Relaxed point defects in KTlO2 (R-3m)

Each is one defect in a periodic cell, named by the atoms that it adds and removes. Nearby atoms may have rearranged, and its site needn't be the most stable one. Unless it was free, the lattice is the bulk crystal's, which may come from another functional.

One O vacancy (K16O31Tl16, charge +2), relaxed in r2SCAN:
63
Lattice="6.8974 -3.9822 -6.0993 0 7.9645 -6.0993 6.8974 3.9822 6.0993" pbc="T T T"
O 6.899 2.084 -10.252
O 5.253 4.934 -10.255
O 8.547 4.934 -10.255
Tl 6.899 -0.007 -9.127
Tl 3.443 5.98 -9.129
Tl 10.356 5.979 -9.129
K 6.899 1.975 -6.077
K 5.158 4.99 -6.076
K 8.642 4.99 -6.075
O 6.9 0.055 -4.302
O 5.186 2.994 -4.272
O 8.614 2.994 -4.271
O 3.496 5.948 -4.302
O 10.303 5.947 -4.302
O 6.899 5.962 -4.271
O 3.47 -0.013 -4.211
O 10.33 -0.014 -4.21
O 1.723 3.012 -4.21
O 12.077 3.012 -4.211
O 5.153 8.952 -4.211
O 8.647 8.952 -4.211
Tl 6.899 -1.839 -3.158
Tl 1.856 6.896 -3.157
Tl 11.941 6.895 -3.157
Tl 5.166 1.03 -3.06
Tl 8.632 1.03 -3.061
Tl 3.474 3.96 -3.06
Tl 6.899 3.983 -3.064
Tl 10.325 3.961 -3.06
Tl 5.207 6.962 -3.06
Tl 8.591 6.962 -3.06
Tl 1.722 0.995 -3.038
Tl 12.077 0.995 -3.038
Tl 6.9 9.962 -3.038
O 5.228 -1.039 -1.877
O 8.568 -1.04 -1.877
O 3.455 1.996 -1.862
O 6.898 1.982 -1.884
O 10.342 1.996 -1.863
O 1.713 5.049 -1.876
O 5.164 4.985 -1.884
O 8.632 4.985 -1.885
O 12.083 5.049 -1.876
O 3.383 7.942 -1.877
O 10.414 7.942 -1.877
O 6.899 7.96 -1.863
K 3.471 0.023 -0.022
K 6.899 0.035 0.017
K 10.328 0.022 -0.024
K 1.755 2.994 -0.022
K 5.187 2.995 0.01
K 8.612 2.996 0.01
K 12.044 2.994 -0.022
K 3.479 5.958 0.017
K 6.899 5.961 0.01
K 10.319 5.959 0.016
K 5.183 8.934 -0.023
K 8.614 8.935 -0.022
O 6.9 3.983 1.884
O 5.163 2.982 4.254
O 8.634 2.983 4.255
O 6.899 5.988 4.255
K 6.899 3.984 6.065

One Tl vacancy (K16O32Tl15, charge -3), relaxed in r2SCAN:
63
Lattice="6.8974 -3.9822 -6.0993 0 7.9645 -6.0993 6.8974 3.9822 6.0993" pbc="T T T"
O 6.898 2.004 -10.367
O 5.187 4.968 -10.367
O 8.61 4.968 -10.366
O 6.897 3.981 -7.953
K 6.898 2.068 -5.971
K 5.24 4.937 -5.972
K 8.556 4.938 -5.973
O 6.898 -0.045 -4.288
O 4.99 2.879 -4.315
O 8.808 2.879 -4.317
O 3.412 5.993 -4.288
O 10.385 5.993 -4.288
O 6.898 6.186 -4.317
O 3.43 -0.027 -4.236
O 10.367 -0.027 -4.237
O 1.694 2.981 -4.236
O 12.104 2.98 -4.237
O 5.162 8.987 -4.237
O 8.635 8.988 -4.238
Tl 1.734 0.999 -3.055
Tl 12.061 0.999 -3.055
Tl 5.219 1.072 -3.051
Tl 8.577 1.072 -3.052
Tl 3.538 3.981 -3.051
Tl 10.258 3.98 -3.052
Tl 5.218 6.889 -3.051
Tl 8.577 6.89 -3.052
Tl 6.898 9.942 -3.055
Tl 6.898 -1.981 -3.048
Tl 1.734 6.961 -3.048
Tl 12.061 6.961 -3.048
O 5.16 -1.027 -1.867
O 8.634 -1.026 -1.867
O 1.69 4.981 -1.865
O 12.102 4.98 -1.867
O 3.428 7.988 -1.867
O 10.366 7.988 -1.867
O 6.897 1.777 -1.786
O 3.41 1.969 -1.815
O 10.384 1.968 -1.815
O 4.989 5.082 -1.787
O 8.805 5.082 -1.789
O 6.897 8.006 -1.815
K 5.239 3.022 -0.129
K 8.555 3.023 -0.131
K 6.898 5.892 -0.133
K 3.486 -0.002 -0.002
K 6.898 -0.002 -0.003
K 10.309 -0.002 -0.003
K 1.742 3.017 -0.001
K 12.052 3.017 -0.002
K 3.449 5.971 -0.003
K 10.346 5.972 -0.002
K 5.154 8.925 -0.003
K 8.641 8.926 -0.002
O 6.899 3.98 1.85
Tl 3.449 1.989 3.047
Tl 10.347 1.989 3.047
Tl 6.898 7.962 3.047
O 5.185 2.992 4.263
O 8.609 2.992 4.263
O 6.897 5.957 4.263
K 6.898 3.98 6.097

One Tl vacancy (K16O32Tl15, charge -2, atomic moments summing to 0.8 μB), relaxed in r2SCAN:
63
Lattice="6.8974 -3.9822 -6.0993 0 7.9645 -6.0993 6.8974 3.9822 6.0993" pbc="T T T"
O 6.898 2 -10.356
O 5.185 4.968 -10.356
O 8.612 4.968 -10.356
O 6.897 3.98 -7.95
K 6.905 2.051 -5.994
K 5.231 4.944 -5.993
K 8.568 4.939 -5.992
O 6.898 -0.034 -4.272
O 5.003 2.879 -4.311
O 8.803 2.876 -4.311
O 3.426 5.985 -4.272
O 10.372 5.986 -4.271
O 6.9 6.175 -4.304
O 3.432 -0.025 -4.241
O 10.364 -0.025 -4.241
O 1.702 2.984 -4.239
O 12.096 2.984 -4.239
O 5.164 8.981 -4.24
O 8.633 8.982 -4.241
Tl 1.73 0.997 -3.058
Tl 5.196 1.035 -3.055
Tl 8.598 1.039 -3.056
Tl 3.508 3.981 -3.05
Tl 10.288 3.98 -3.053
Tl 6.898 -1.989 -3.045
Tl 5.198 6.922 -3.046
Tl 8.599 6.926 -3.048
Tl 1.731 6.963 -3.045
Tl 12.066 6.963 -3.045
O 5.162 -1.021 -1.863
O 8.631 -1.02 -1.864
O 1.699 4.977 -1.865
O 12.094 4.977 -1.864
O 3.431 7.986 -1.863
O 10.364 7.986 -1.862
O 6.895 1.786 -1.798
O 3.423 1.976 -1.831
O 10.37 1.976 -1.831
O 4.992 5.084 -1.791
O 8.793 5.082 -1.793
O 6.897 7.996 -1.831
K 5.226 3.023 -0.111
K 8.565 3.017 -0.109
K 6.891 5.909 -0.11
K 3.473 -0.002 -0.002
K 6.898 -0.002 -0.002
K 10.323 -0.002 -0.003
K 1.737 3.005 -0.001
K 12.059 3.004 -0.002
K 3.449 5.972 -0.003
K 10.347 5.971 -0.003
K 5.16 8.938 -0.003
K 8.634 8.939 -0.002
O 6.898 3.982 1.847
Tl 3.449 1.989 3.047
Tl 6.898 1.985 3.041
Tl 10.347 1.989 3.047
Tl 5.167 4.98 3.041
Tl 6.898 7.962 3.047
O 5.183 2.992 4.253
O 8.611 2.992 4.253
O 6.897 5.96 4.252
K 6.898 3.98 6.097

One interstitial O atom (K16O33Tl16, charge -2), loosely relaxed in r2SCAN:
65
Lattice="6.8974 -3.9822 -6.0993 0 7.9645 -6.0993 6.8974 3.9822 6.0993" pbc="T T T"
O 6.836 1.959 -10.357
O 5.118 4.942 -10.355
O 8.295 4.779 -10.271
Tl 5.17 2.985 -9.122
Tl 8.584 2.972 -9.108
Tl 6.872 5.945 -9.108
O 6.82 3.938 -7.847
K 5.182 -1.004 -6.065
K 8.436 -0.899 -6.123
K 3.448 1.989 -6.088
K 6.908 1.988 -6.066
K 1.724 4.99 -6.065
K 5.173 4.991 -6.066
K 8.659 4.999 -6.149
K 12.028 4.996 -6.147
K 3.444 7.787 -6.112
K 10.341 7.917 -6.148
O 3.448 -0.034 -4.269
O 1.699 2.998 -4.267
O 5.196 2.998 -4.266
O 8.627 3.057 -4.262
O 12.067 3.052 -4.258
O 6.963 5.94 -4.262
O 8.675 8.924 -4.255
O 6.847 0.022 -4.206
O 3.445 5.916 -4.207
O 10.346 5.973 -4.212
O 10.337 0.402 -4.143
O 5.508 8.743 -4.145
Tl 5.174 0.986 -3.075
Tl 3.444 3.982 -3.075
Tl 6.925 3.996 -3.089
Tl 13.767 3.994 -3.078
Tl 10.345 9.926 -3.072
Tl 8.626 1.033 -2.999
Tl 12.058 1.032 -2.998
Tl 10.345 3.981 -3.02
Tl 5.209 6.947 -3
Tl 8.621 6.967 -3.02
Tl 6.923 9.925 -2.999
O 3.444 1.982 -2.028
O 5.176 -1.029 -1.872
O 8.643 -1.019 -1.904
O 6.93 1.997 -1.883
O 1.698 4.997 -1.877
O 5.194 5.004 -1.883
O 3.44 7.998 -1.905
O 8.611 4.972 -1.813
O 12.073 4.976 -1.815
O 10.345 7.965 -1.816
O 10.345 2.086 -1.733
O 6.978 7.918 -1.736
K 6.93 -0.023 -0.04
K 8.619 2.977 0.037
K 5.397 3.118 -0.043
K 3.445 6.013 -0.039
K 6.89 5.976 0.037
K 6.849 11.917 -0.04
O 3.488 2.047 0.776
O 6.946 4.005 1.9
Tl 3.448 1.983 2.799
Tl 8.615 4.97 3.027
O 5.145 2.967 4.199
O 8.613 2.953 4.23
O 6.863 5.979 4.223

One interstitial K atom (K17O32Tl16, charge +1), relaxed in r2SCAN:
65
Lattice="6.8974 -3.9822 -6.0993 0 7.9645 -6.0993 6.8974 3.9822 6.0993" pbc="T T T"
O 6.9 2.008 -10.348
O 5.19 4.968 -10.348
O 8.638 4.986 -10.259
Tl 5.174 2.987 -9.141
Tl 8.616 2.987 -9.128
Tl 6.896 5.968 -9.129
Tl 10.345 5.973 -8.857
O 6.897 3.982 -7.952
K 8.105 -0.696 -6.222
K 3.447 7.352 -6.228
K 6.87 2.074 -6.095
K 5.234 4.909 -6.094
K 8.621 4.977 -6.054
K 12.072 4.977 -6.053
K 10.347 7.966 -6.053
O 3.45 -0.01 -4.247
O 6.867 0.017 -4.197
O 10.347 -0.027 -4.162
O 1.718 2.99 -4.247
O 5.181 2.99 -4.247
O 8.637 2.974 -4.249
O 12.057 2.975 -4.249
O 3.449 5.936 -4.195
O 6.897 5.99 -4.248
O 10.347 5.972 -4.209
O 5.158 8.969 -4.158
O 8.606 8.95 -4.248
Tl 5.178 0.992 -3.07
Tl 3.449 3.987 -3.069
Tl 6.918 3.993 -3.103
Tl 8.625 0.998 -3.03
Tl 12.067 0.999 -3.03
Tl 10.346 3.979 -3.042
Tl 5.178 6.968 -3.029
Tl 8.621 6.968 -3.041
Tl 6.9 9.95 -3.029
O 3.448 1.991 -1.969
O 5.19 -1.018 -1.891
O 6.924 1.988 -1.889
O 10.345 1.989 -1.854
O 1.712 5.003 -1.89
O 5.184 5.003 -1.89
O 6.897 7.964 -1.852
O 8.59 -0.977 -1.787
O 8.603 4.966 -1.849
O 12.088 4.966 -1.849
O 3.448 7.929 -1.787
O 10.346 7.988 -1.849
K 5.691 3.288 -0.123
K 0.02 0.011 0.013
K 6.874 0.013 0.015
K 8.709 2.968 0.005
K 11.985 2.967 0.004
K 3.449 5.946 0.014
K 10.346 5.973 -0.004
K 6.926 6.057 0.006
K 8.56 8.891 0.005
K 3.451 1.978 0.437
O 6.929 3.999 1.903
Tl 10.347 1.967 2.993
Tl 8.617 4.975 3.029
Tl 6.877 7.976 2.996
O 8.604 2.964 4.207
O 6.869 5.971 4.209
O 5.202 3.005 4.311

One interstitial Tl atom (K16O32Tl17, charge +3), relaxed in r2SCAN:
65
Lattice="6.8974 -3.9822 -6.0993 0 7.9645 -6.0993 6.8974 3.9822 6.0993" pbc="T T T"
O 6.913 1.997 -10.364
O 5.189 4.983 -10.365
O 8.734 5.038 -10.423
Tl 10.345 5.974 -8.693
O 6.958 4.017 -8.052
K 8.022 -0.647 -6.266
K 3.448 7.262 -6.268
K 3.449 1.99 -6.089
K 6.831 2.112 -6.102
K 5.247 4.857 -6.102
K 8.602 4.966 -6.053
K 12.091 4.967 -6.053
K 10.347 7.988 -6.052
O 10.346 -0.133 -4.324
O 8.622 2.968 -4.265
O 12.072 2.968 -4.265
O 6.884 5.979 -4.265
O 5.063 9.02 -4.325
O 8.608 8.965 -4.265
O 6.865 0.017 -4.186
O 3.45 5.932 -4.186
O 10.347 5.972 -4.243
O 3.449 0.075 -4.123
O 1.792 2.946 -4.123
O 5.108 2.947 -4.124
Tl 6.88 -1.98 -3.081
Tl 8.602 1.003 -3.081
Tl 6.919 3.994 -3.1
Tl 10.346 3.985 -3.075
Tl 1.727 6.948 -3.082
Tl 5.17 6.948 -3.082
Tl 8.625 6.966 -3.074
Tl 12.068 6.966 -3.075
Tl 1.699 0.98 -2.976
Tl 5.198 0.98 -2.976
Tl 3.449 4.009 -2.976
O 10.346 1.92 -1.954
O 6.834 8 -1.953
O 5.206 -1.032 -1.898
O 6.944 1.98 -1.898
O 1.71 5.025 -1.898
O 5.186 5.025 -1.898
O 8.609 4.97 -1.869
O 12.082 4.97 -1.87
O 10.345 7.979 -1.869
O 8.583 -0.973 -1.838
O 3.448 7.921 -1.838
O 3.449 1.991 -1.475
K 5.774 3.336 -0.166
K 0.019 0.01 -0.006
K 6.878 0.009 -0.005
K 8.759 2.981 -0.002
K 11.933 2.982 -0.003
K 3.448 5.95 -0.005
K 6.963 6.094 -0.003
K 8.548 8.838 -0.004
Tl 3.45 1.986 0.643
O 6.931 3.999 1.913
Tl 6.914 2.003 3.017
Tl 10.346 1.964 2.998
Tl 5.193 4.985 3.017
Tl 6.876 7.976 2.999
O 8.587 2.951 4.201
O 6.85 5.963 4.201
O 5.209 3.01 4.26

One interstitial Tl atom (K16O32Tl17, charge +1), loosely relaxed in r2SCAN:
65
Lattice="6.8974 -3.9822 -6.0993 0 7.9645 -6.0993 6.8974 3.9822 6.0993" pbc="T T T"
O 6.898 2.013 -10.367
O 5.194 4.966 -10.367
O 8.655 4.997 -10.255
Tl 8.615 2.98 -9.136
Tl 6.888 5.971 -9.138
Tl 10.346 5.973 -8.742
O 6.9 3.984 -7.968
K 7.995 -0.634 -6.277
K 3.449 7.227 -6.28
K 6.856 2.089 -6.101
K 5.242 4.892 -6.099
K 8.612 4.971 -6.05
K 12.081 4.971 -6.05
K 10.347 7.974 -6.05
O 8.642 2.971 -4.27
O 12.052 2.971 -4.269
O 6.898 5.995 -4.267
O 8.602 8.949 -4.268
O 3.449 0.001 -4.239
O 6.858 0.022 -4.186
O 10.346 -0.05 -4.159
O 1.724 2.986 -4.241
O 5.175 2.986 -4.241
O 3.449 5.927 -4.184
O 10.347 5.972 -4.221
O 5.14 8.98 -4.156
Tl 1.726 0.997 -3.051
Tl 3.449 3.981 -3.052
Tl 6.924 3.996 -3.127
Tl 10.346 3.977 -3.057
Tl 8.62 6.969 -3.054
Tl 12.072 6.969 -3.055
Tl 5.172 0.997 -3.05
Tl 8.619 1.002 -3.04
Tl 12.073 1.002 -3.04
Tl 5.18 6.962 -3.037
Tl 6.907 9.953 -3.039
O 5.197 -1.035 -1.913
O 3.448 1.997 -1.898
O 6.944 1.991 -1.912
O 10.346 1.982 -1.871
O 1.7 5.018 -1.912
O 5.197 5.019 -1.912
O 8.604 4.964 -1.861
O 12.087 4.964 -1.861
O 6.893 7.966 -1.869
O 10.346 7.986 -1.86
O 8.58 -0.971 -1.779
O 3.448 7.917 -1.779
K 5.797 3.347 -0.178
K 0.051 0.03 0
K 6.844 0.031 0.002
K 8.73 2.971 -0.001
K 11.962 2.971 -0.002
K 3.449 5.909 0.001
K 10.347 5.973 -0.006
K 6.94 6.071 -0.001
K 8.553 8.874 0
Tl 3.447 1.978 0.595
O 6.937 4.003 1.913
Tl 10.346 1.961 2.97
Tl 6.872 7.978 2.972
O 8.597 2.948 4.186
O 6.851 5.973 4.186
O 5.213 3.011 4.32

One interstitial Tl atom (K16O32Tl17, charge +2, atomic moments summing to 0.9 μB), loosely relaxed in r2SCAN:
65
Lattice="6.8974 -3.9822 -6.0993 0 7.9645 -6.0993 6.8974 3.9822 6.0993" pbc="T T T"
O 6.907 2.006 -10.365
O 5.193 4.976 -10.365
O 8.695 5.017 -10.335
Tl 10.345 5.973 -8.717
O 6.928 4 -8.01
K 7.995 -0.634 -6.274
K 3.448 7.232 -6.276
K 3.449 1.99 -6.097
K 6.84 2.101 -6.1
K 5.242 4.871 -6.1
K 8.609 4.97 -6.052
K 12.084 4.97 -6.052
K 10.347 7.979 -6.051
O 8.632 2.968 -4.266
O 12.062 2.968 -4.266
O 6.889 5.988 -4.265
O 8.603 8.958 -4.265
O 10.346 -0.089 -4.237
O 3.449 0.039 -4.178
O 6.857 0.022 -4.189
O 1.759 2.965 -4.178
O 5.14 2.966 -4.178
O 3.45 5.924 -4.188
O 10.347 5.972 -4.231
O 5.101 8.999 -4.235
Tl 6.887 -1.987 -3.062
Tl 8.612 1.001 -3.062
Tl 6.923 3.996 -3.112
Tl 10.346 3.982 -3.065
Tl 1.724 6.956 -3.061
Tl 5.174 6.956 -3.061
Tl 8.623 6.967 -3.064
Tl 12.07 6.967 -3.065
Tl 1.714 0.989 -3.01
Tl 5.184 0.989 -3.009
Tl 3.449 3.993 -3.009
O 5.201 -1.037 -1.904
O 6.946 1.987 -1.904
O 10.346 1.953 -1.912
O 1.703 5.023 -1.904
O 5.194 5.023 -1.904
O 8.608 4.968 -1.865
O 12.083 4.968 -1.866
O 6.865 7.982 -1.911
O 10.345 7.98 -1.865
O 8.58 -0.971 -1.812
O 3.448 7.916 -1.811
O 3.449 1.994 -1.709
K 5.801 3.35 -0.175
K 0.032 0.017 -0.004
K 6.864 0.018 -0.002
K 8.747 2.979 0
K 11.946 2.979 -0.001
K 3.448 5.934 -0.002
K 6.955 6.084 0
K 8.553 8.853 -0.001
Tl 3.45 1.985 0.611
O 6.938 4.004 1.911
Tl 6.908 1.995 3.038
Tl 10.346 1.961 2.986
Tl 5.183 4.983 3.037
Tl 6.872 7.978 2.987
O 8.592 2.946 4.195
O 6.848 5.969 4.195
O 5.213 3.011 4.287

O in place of one K atom (K15O33Tl16, charge +1, atomic moments summing to 1.7 μB), loosely relaxed in r2SCAN:
64
Lattice="6.8974 -3.9822 -6.0993 0 7.9645 -6.0993 6.8974 3.9822 6.0993" pbc="T T T"
O 5.736 4.651 -10.967
O 6.885 1.962 -10.208
O 8.645 5.012 -10.207
Tl 5.186 2.837 -9.005
Tl 7.038 6.046 -9.01
O 6.838 4.022 -7.998
K 6.941 1.961 -6.07
K 5.158 4.996 -6.065
K 8.675 4.965 -6.069
K 1.638 5.106 -6.076
O 3.479 -0.061 -4.268
O 1.743 2.987 -4.259
O 5.175 2.98 -4.264
O 6.911 5.986 -4.26
O 5.186 8.955 -4.256
O 8.694 8.971 -4.266
O 6.893 -0.071 -4.216
O 10.313 0.003 -4.241
O 8.618 2.995 -4.236
O 12.054 3.022 -4.241
O 3.437 5.989 -4.243
O 10.412 6.023 -4.212
Tl 5.168 0.997 -3.091
Tl 8.639 1.014 -3.05
Tl 12.065 1.004 -3.055
Tl 3.451 3.981 -3.06
Tl 6.891 3.992 -3.069
Tl 5.18 6.976 -3.057
Tl 8.623 6.98 -3.085
Tl 0.021 3.956 -3.041
Tl 10.343 3.967 -3.049
Tl 1.751 6.96 -3.027
O 5.163 -1.1 -1.96
O 10.433 8.035 -1.953
O 3.45 1.949 -1.896
O 6.881 1.971 -1.898
O 10.347 1.996 -1.856
O 5.183 4.976 -1.891
O 8.636 5.008 -1.896
O 6.937 7.993 -1.893
O 8.656 -0.942 -1.765
O 12.051 4.928 -1.763
O 1.747 4.966 -1.84
O 3.477 7.962 -1.839
K 10.361 -0.013 -0.052
K 12.095 2.983 -0.051
K 3.3 0.023 0.021
K 6.859 0.03 0.007
K 1.663 2.857 -0.001
K 5.141 2.993 -0.021
K 8.598 3.003 -0.034
K 3.475 5.964 0
K 6.881 6.006 -0.019
K 10.307 5.995 0.008
K 5.261 9.087 0.002
O 13.388 0.227 0.34
O 6.892 3.991 1.836
Tl 6.874 2.021 3.047
Tl 8.589 4.991 3.047
Tl 3.486 1.996 3.059
Tl 10.23 2.063 3.101
O 5.138 2.999 4.186
O 8.573 3.021 4.211
O 6.876 6.007 4.185

O in place of one K atom (K15O33Tl16, charge +3), loosely relaxed in r2SCAN:
64
Lattice="6.8974 -3.9822 -6.0993 0 7.9645 -6.0993 6.8974 3.9822 6.0993" pbc="T T T"
O 6.897 4.262 -11.364
O 5.736 4.716 -10.692
O 8.059 4.714 -10.699
O 6.901 1.912 -10.195
Tl 5.174 2.884 -9.067
Tl 6.9 6.068 -8.941
O 6.9 4.025 -8.027
K 6.902 1.951 -6.059
K 5.142 4.978 -6.062
K 8.66 4.978 -6.063
O 6.902 5.988 -4.269
O 3.504 -0.051 -4.248
O 6.903 -0.101 -4.168
O 10.3 -0.05 -4.249
O 1.743 3.014 -4.238
O 5.179 2.986 -4.245
O 8.627 2.986 -4.245
O 12.06 3.015 -4.237
O 3.399 6.001 -4.211
O 10.403 6.001 -4.21
O 5.12 8.985 -4.249
O 8.681 8.985 -4.249
Tl 5.167 1.005 -3.073
Tl 8.636 1.005 -3.073
Tl 3.463 3.971 -3.064
Tl 6.901 4.002 -3.085
Tl 10.338 3.97 -3.062
Tl 5.182 6.987 -3.097
Tl 8.618 6.988 -3.095
Tl 1.729 6.866 -2.97
O 3.361 8.046 -1.975
O 10.438 8.045 -1.973
O 5.109 -1.044 -1.875
O 8.692 -1.045 -1.877
O 3.449 1.971 -1.908
O 6.9 1.962 -1.92
O 10.351 1.97 -1.906
O 5.163 4.997 -1.92
O 8.636 4.997 -1.919
O 6.899 7.987 -1.92
O 1.731 4.928 -1.818
O 12.07 4.928 -1.818
K 3.355 0.011 -0.011
K 10.445 0.01 -0.009
K 6.902 0.051 0.027
K 1.677 2.899 -0.03
K 12.128 2.899 -0.029
K 5.171 3.003 -0.033
K 8.629 3.002 -0.032
K 3.485 5.994 -0.011
K 6.901 6.007 -0.034
K 10.318 5.992 -0.01
K 5.268 9.101 -0.003
K 8.533 9.101 -0.004
O 6.9 4.013 1.848
Tl 5.191 4.986 3.046
Tl 8.609 4.985 3.045
Tl 6.9 2.033 3.063
Tl 3.569 2.068 3.103
Tl 10.231 2.068 3.106
Tl 6.902 7.934 3.053
O 6.899 6.047 4.141
O 5.207 3.044 4.204
O 8.59 3.045 4.204

O in place of one K atom (K15O33Tl16, charge -1), loosely relaxed in r2SCAN:
64
Lattice="6.8974 -3.9822 -6.0993 0 7.9645 -6.0993 6.8974 3.9822 6.0993" pbc="T T T"
O 5.32 4.903 -10.271
O 6.952 1.937 -10.211
O 8.701 4.966 -10.203
Tl 5.231 2.919 -9.087
Tl 6.99 5.967 -9.081
O 6.928 3.971 -7.882
K 8.449 -1.258 -6.098
K 6.939 1.93 -6.088
K 3.462 2.001 -6.118
K 5.177 4.981 -6.078
K 8.698 4.982 -6.09
K 1.662 5.132 -6.105
K 12.213 5.243 -6.103
K 3.284 7.95 -6.102
O 3.474 -0.015 -4.283
O 10.322 -0.001 -4.291
O 1.779 2.994 -4.304
O 5.196 2.968 -4.254
O 8.623 2.99 -4.26
O 12.063 3.014 -4.295
O 6.929 5.968 -4.254
O 5.2 8.915 -4.302
O 8.656 8.952 -4.284
O 6.907 -0.035 -4.213
O 3.472 5.964 -4.233
O 10.385 5.989 -4.219
Tl 5.181 0.976 -3.064
Tl 8.641 0.989 -3.075
Tl 0.032 3.962 -3.072
Tl 3.463 3.966 -3.055
Tl 6.915 3.976 -3.064
Tl 10.367 3.976 -3.079
Tl 5.198 6.971 -3.056
Tl 8.649 6.978 -3.066
Tl 1.76 6.953 -3.005
O 5.156 -1.034 -1.88
O 3.453 1.957 -1.888
O 6.902 1.979 -1.878
O 10.344 2 -1.909
O 5.204 4.964 -1.88
O 8.64 4.986 -1.88
O 6.935 7.983 -1.89
O 10.377 8.006 -1.882
O 8.655 -0.968 -1.822
O 1.773 4.931 -1.825
O 12.069 4.95 -1.828
O 3.519 7.949 -1.822
K 12.114 2.94 -0.052
K 6.901 -0.009 -0.017
K 10.443 -0.003 -0.048
K 5.138 2.969 -0.026
K 8.641 2.978 -0.049
K 3.475 5.958 -0.011
K 6.899 6.015 -0.028
O 12.812 0.609 0.585
O 6.905 3.981 1.767
Tl 3.49 1.98 3.032
Tl 6.899 2.01 3
Tl 10.31 2.018 3.042
Tl 5.185 4.976 3.018
Tl 8.608 4.975 3
O 5.156 2.973 4.087
O 8.613 2.997 4.147
O 6.901 6.004 4.084

O in place of one K atom (K15O33Tl16, charge -3), loosely relaxed in r2SCAN:
64
Lattice="6.8974 -3.9822 -6.0993 0 7.9645 -6.0993 6.8974 3.9822 6.0993" pbc="T T T"
O 6.906 1.934 -10.128
O 5.141 5.015 -10.115
O 8.651 5 -10.138
Tl 5.19 2.997 -9.077
Tl 8.615 2.993 -9.069
Tl 6.9 5.973 -9.061
O 6.902 3.978 -7.814
K 5.361 -1.312 -6.101
K 8.44 -1.301 -6.104
K 6.902 1.923 -6.072
K 3.458 1.988 -6.102
K 5.12 5.017 -6.074
K 8.69 5.019 -6.077
K 1.552 5.279 -6.102
O 3.501 0.027 -4.314
O 10.303 0.028 -4.324
O 1.776 3.032 -4.332
O 12.033 3.029 -4.328
O 5.164 8.9 -4.33
O 8.64 8.907 -4.318
O 6.903 -0.017 -4.221
O 5.186 2.998 -4.244
O 8.622 2.999 -4.247
O 3.427 5.986 -4.225
O 6.906 5.963 -4.245
O 10.377 5.987 -4.221
Tl 8.638 0.985 -3.055
Tl 0.005 3.987 -3.058
Tl 3.434 3.985 -3.055
Tl 6.905 3.985 -3.055
Tl 10.372 3.984 -3.054
Tl 5.169 6.985 -3.057
Tl 8.638 6.985 -3.052
Tl 3.449 -1.985 -3.041
Tl 5.168 0.986 -3.049
O 3.426 1.986 -1.882
O 6.905 2.009 -1.862
O 10.376 1.986 -1.886
O 5.184 4.972 -1.865
O 8.622 4.97 -1.862
O 6.901 7.987 -1.883
O 5.162 -0.926 -1.773
O 8.637 -0.935 -1.786
O 1.773 4.939 -1.782
O 12.034 4.942 -1.785
O 3.503 7.942 -1.787
O 10.299 7.941 -1.778
K 3.085 0.006 -0.003
K 6.909 0.004 -0.002
K 10.736 0.004 -0.001
O 13.661 0.045 0.006
K 5.12 2.954 -0.031
K 8.693 2.95 -0.029
K 3.454 5.975 -0.004
K 6.902 6.042 -0.036
K 5.356 9.272 -0.005
O 6.904 3.991 1.709
Tl 3.45 1.992 3.039
Tl 6.9 1.997 2.954
Tl 5.191 4.977 2.971
Tl 8.616 4.982 2.961
O 5.146 2.96 4.019
O 8.648 2.972 4.034
O 6.906 6.043 4.011

O in place of one K atom (K15O33Tl16, charge +2, atomic moments summing to 0.9 μB), loosely relaxed in r2SCAN:
64
Lattice="6.8974 -3.9822 -6.0993 0 7.9645 -6.0993 6.8974 3.9822 6.0993" pbc="T T T"
O 6.898 4.306 -11.439
O 5.756 4.715 -10.788
O 8.04 4.714 -10.791
O 6.902 1.922 -10.176
Tl 6.9 6.082 -8.905
O 6.898 4.057 -8.051
K 6.902 1.942 -6.053
K 5.141 4.967 -6.06
K 8.663 4.966 -6.062
O 10.286 -0.071 -4.251
O 5.188 2.981 -4.251
O 8.619 2.98 -4.251
O 6.903 5.988 -4.286
O 5.119 8.974 -4.256
O 8.682 8.973 -4.254
O 3.518 -0.072 -4.248
O 6.903 -0.133 -4.156
O 1.763 3 -4.248
O 12.043 2.999 -4.249
O 3.403 6.007 -4.226
O 10.402 6.007 -4.224
Tl 5.163 1.018 -3.066
Tl 8.638 1.018 -3.066
Tl 3.464 3.961 -3.054
Tl 6.902 3.999 -3.074
Tl 10.34 3.961 -3.053
Tl 5.181 6.98 -3.105
Tl 8.62 6.98 -3.102
Tl 1.723 6.825 -2.955
Tl 12.077 6.827 -2.952
O 3.324 8.06 -2
O 10.47 8.058 -1.994
O 5.105 -1.045 -1.85
O 8.693 -1.045 -1.851
O 3.457 1.967 -1.887
O 6.899 1.965 -1.903
O 10.342 1.967 -1.887
O 5.168 5.02 -1.914
O 8.632 5.019 -1.913
O 6.897 8 -1.924
O 1.751 4.939 -1.784
O 12.05 4.94 -1.783
K 3.371 0.01 -0.02
K 10.427 0.008 -0.018
K 6.9 0.067 0.031
K 1.687 2.928 -0.039
K 12.118 2.927 -0.038
K 5.17 3.014 -0.032
K 8.631 3.013 -0.031
K 3.489 5.992 -0.002
K 6.902 6.013 -0.022
K 10.315 5.988 0.001
K 5.269 9.096 0.011
K 8.533 9.094 0.011
O 6.902 3.991 1.838
Tl 6.899 2.049 3.068
Tl 3.567 2.075 3.099
Tl 10.232 2.074 3.102
Tl 5.204 4.996 3.06
Tl 8.597 4.997 3.06
Tl 6.901 7.914 3.064
O 5.2 3.036 4.21
O 8.596 3.037 4.211
O 6.899 6.027 4.176
